Relaxed point defects in Fe3AlSi2 (P4/mmm)

Each is one defect in a periodic cell, named by the atoms that it adds and removes. Nearby atoms may have rearranged, and its site needn't be the most stable one. Unless it was free, the lattice is the bulk crystal's, which may come from another functional.

One interstitial F atom (Al12FFe36Si24), relaxed in r2SCAN with the lattice free:
73
Lattice="-5.5333 -8.2991 0 -5.5333 8.2991 0 5.5333 0 -8.3964" pbc="T T T"
Fe -2.756 -2.78 -8.392
Fe 0.014 -2.78 -8.381
Fe 2.777 -2.78 -8.391
Fe 2.769 -0.001 -8.384
Fe -2.756 2.778 -8.392
Fe 0.014 2.778 -8.381
Fe 2.777 2.778 -8.391
Fe 0.013 -0.001 -8.3
Si -1.418 -6.873 -7.04
Si -1.356 -4.161 -6.987
Si 1.385 -4.156 -6.983
Si -4.098 -1.43 -7.033
Si -1.357 -1.385 -6.979
Si 1.398 -1.38 -6.965
Si -4.098 1.428 -7.033
Si -1.357 1.383 -6.979
Si 1.398 1.378 -6.965
Si -1.356 4.159 -6.987
Si 1.385 4.154 -6.982
Si -1.418 6.871 -7.04
Fe -5.55 -0.001 -6.034
Fe 0.012 -5.565 -5.712
Fe -2.767 -5.517 -5.714
Fe -2.73 -2.785 -5.72
Fe 0.014 -2.774 -5.706
Fe -2.747 -0.001 -5.745
Fe 0.02 -0.001 -5.675
Fe 2.81 -0.001 -5.697
Fe -2.73 2.783 -5.72
Fe 0.014 2.772 -5.706
Fe -2.767 5.515 -5.714
Fe 0.012 5.563 -5.712
Al -4.143 -4.16 -4.193
Al -1.36 -4.155 -4.193
Al -4.023 -1.521 -4.193
Al -6.977 -1.449 -4.193
Al -1.363 -1.381 -4.193
Al 1.396 -1.385 -4.193
F -5.12 -0.001 -4.193
Al -6.977 1.447 -4.193
Al -1.363 1.379 -4.193
Al 1.396 1.383 -4.193
Al -4.023 1.519 -4.193
Al -4.143 4.158 -4.193
Al -1.36 4.153 -4.193
Fe -5.519 -5.527 -2.68
Fe -2.767 -5.517 -2.672
Fe -2.73 -2.785 -2.666
Fe -5.522 -2.737 -2.675
Fe -8.256 -0.001 -2.689
Fe 0.02 -0.001 -2.711
Fe -5.522 2.734 -2.675
Fe -2.73 2.783 -2.666
Fe -5.519 5.525 -2.68
Fe -2.767 5.515 -2.672
Fe -2.747 -0.001 -2.642
Fe -5.55 -0.001 -2.352
Si -4.135 -6.921 -1.421
Si -6.89 -4.14 -1.399
Si -4.148 -4.145 -1.404
Si -4.098 -1.43 -1.354
Si -1.357 -1.385 -1.407
Si -4.098 1.428 -1.354
Si -1.357 1.383 -1.407
Si -6.89 4.138 -1.399
Si -4.148 4.143 -1.404
Si -4.135 6.919 -1.421
Si -6.951 -1.428 -1.347
Si -6.951 1.426 -1.347
Fe 0.013 -0.001 -0.086
Fe -5.52 -5.521 -0.005
Fe -8.297 -0.001 -0.003
Fe -5.52 5.519 -0.005

One interstitial N atom (Al12Fe36NSi24), relaxed in r2SCAN with the lattice free:
73
Lattice="-5.5172 -8.2816 0 -5.5172 8.2816 0 5.5172 0 -8.391" pbc="T T T"
Fe 0.002 -0.004 -8.385
Fe 2.761 -0.004 -8.385
Fe 0.002 2.778 -8.385
Fe 2.761 2.778 -8.385
Si -4.136 1.387 -7.435
Si -1.41 -6.895 -7.022
Si -1.383 -4.128 -6.986
Si 1.381 -4.107 -7.023
Si -4.136 -1.401 -7.023
Si -1.371 -1.38 -6.986
Si 1.381 -1.372 -6.978
Si -1.345 1.387 -7.022
Si 1.381 1.387 -6.974
Si 1.381 4.146 -6.978
Si -1.371 4.154 -6.986
Si -1.383 6.901 -6.986
N -4.136 1.387 -5.751
Fe -2.743 -5.51 -5.706
Fe 0.008 -5.523 -5.681
Fe 0.004 -2.772 -5.709
Fe -2.758 -2.735 -5.709
Fe -5.509 0.015 -5.681
Fe -2.763 0.015 -5.681
Fe -0.011 0.002 -5.706
Fe 2.774 0.002 -5.706
Fe -2.763 2.759 -5.681
Fe -0.011 2.772 -5.706
Fe -2.758 5.509 -5.709
Fe 0.004 5.546 -5.709
Al -4.136 -4.135 -4.204
Al -1.377 -4.131 -4.193
Al -6.894 -1.377 -4.193
Al -4.136 -1.395 -4.159
Al -1.378 -1.377 -4.193
Al 1.381 -1.373 -4.204
Al -6.917 1.387 -4.158
Al -1.355 1.387 -4.158
Al 1.381 1.387 -4.209
Al -4.136 4.169 -4.159
Al -1.378 4.15 -4.193
Al -4.136 1.387 -3.927
Fe -5.519 -5.503 -2.688
Fe -2.753 -5.503 -2.688
Fe -5.516 -2.755 -2.686
Fe -2.756 -2.755 -2.686
Fe -8.27 -0.005 -2.688
Fe -5.523 -0.005 -2.656
Fe -2.749 -0.005 -2.656
Fe -0.002 -0.005 -2.688
Fe -5.523 2.779 -2.656
Fe -2.749 2.779 -2.656
Fe -5.516 5.528 -2.686
Fe -2.756 5.528 -2.686
Si -4.136 -6.895 -1.507
Si -6.9 -4.115 -1.412
Si -4.136 -4.121 -1.422
Si -6.889 -1.393 -1.412
Si -4.136 -1.385 -1.395
Si -1.383 -1.393 -1.412
Si -6.889 1.387 -1.41
Si -1.382 1.387 -1.41
Si -6.889 4.167 -1.412
Si -4.136 4.158 -1.395
Si -4.136 6.895 -1.422
Si -4.136 1.387 -1.35
Fe -5.536 -5.495 -0.027
Fe -5.517 -2.76 -0.004
Fe -2.754 -2.76 -0.004
Fe -8.272 -2.748 -0.004
Fe -8.253 -0.013 -0.027
Fe -0.018 -0.013 -0.027
Fe -8.253 2.787 -0.027
Fe -5.517 5.534 -0.004

One interstitial O atom (Al12Fe36OSi24), relaxed in r2SCAN with the lattice free:
73
Lattice="-5.5666 -8.2737 0 -5.5667 8.2737 0 5.5667 0 -8.3204" pbc="T T T"
Fe 0.002 -5.516 -8.297
Fe -5.565 -0.002 -8.297
Si -1.445 -6.896 -6.964
Si -4.117 1.378 -6.964
Si -1.396 -4.138 -6.937
Si 1.4 -4.138 -6.937
Si -4.167 -1.38 -6.937
Si -1.379 -1.398 -6.947
Si 1.384 -1.398 -6.947
Si -1.377 1.378 -6.948
Si 1.382 1.378 -6.948
Si -1.379 4.154 -6.947
Si 1.384 4.154 -6.947
Si -1.396 6.894 -6.937
Fe -2.807 -5.501 -5.679
Fe 0.002 -5.539 -5.652
Fe -2.781 -2.759 -5.674
Fe 0.002 -2.787 -5.666
Fe -5.565 0.022 -5.652
Fe -2.755 -0.017 -5.679
Fe 0.002 -0.018 -5.688
Fe 2.759 -0.017 -5.679
Fe -2.755 2.772 -5.679
Fe 0.002 2.774 -5.688
Fe -2.781 5.515 -5.674
Fe 0.002 5.543 -5.666
Al -4.185 -4.126 -4.168
Al -1.435 -4.112 -4.168
Al -7.001 -1.406 -4.168
Al -4.128 -1.406 -4.168
Al -1.377 -1.392 -4.168
Al 1.381 -1.392 -4.168
Al -7.312 1.378 -4.168
O -5.565 1.378 -4.168
Al -3.817 1.378 -4.168
Al -1.312 1.378 -4.168
Al 1.316 1.378 -4.168
Al -1.377 4.147 -4.168
Al -4.128 4.162 -4.168
Fe -2.807 -5.501 -2.656
Fe -2.781 -2.759 -2.662
Fe -5.565 -2.731 -2.669
Fe -8.374 -0.017 -2.656
Fe -5.565 0.022 -2.683
Fe -2.755 -0.017 -2.656
Fe -5.565 2.734 -2.683
Fe -2.755 2.772 -2.656
Fe -5.565 5.487 -2.669
Fe -2.781 5.515 -2.662
Fe -5.565 -5.5 -2.647
Fe 0.002 -0.018 -2.647
Si -4.185 -6.896 -1.388
Si -6.946 -4.12 -1.388
Si -4.183 -4.12 -1.388
Si -6.962 -1.38 -1.398
Si -4.167 -1.38 -1.398
Si -1.379 -1.398 -1.388
Si -7.012 1.378 -1.371
Si -4.117 1.378 -1.371
Si -1.377 1.378 -1.388
Si -6.962 4.136 -1.398
Si -4.167 4.136 -1.398
Si -4.183 6.876 -1.388
Fe -8.348 -2.759 -0.007
Fe -5.565 -2.759 -0.007
Fe -2.781 -2.759 -0.007
Fe -8.348 -0.008 -0.007
Fe -5.565 -0.002 -0.039
Fe -2.781 -0.008 -0.007
Fe -8.348 2.764 -0.007
Fe -5.565 2.758 -0.039
Fe -2.781 2.764 -0.007
Fe -5.565 5.515 -0.007
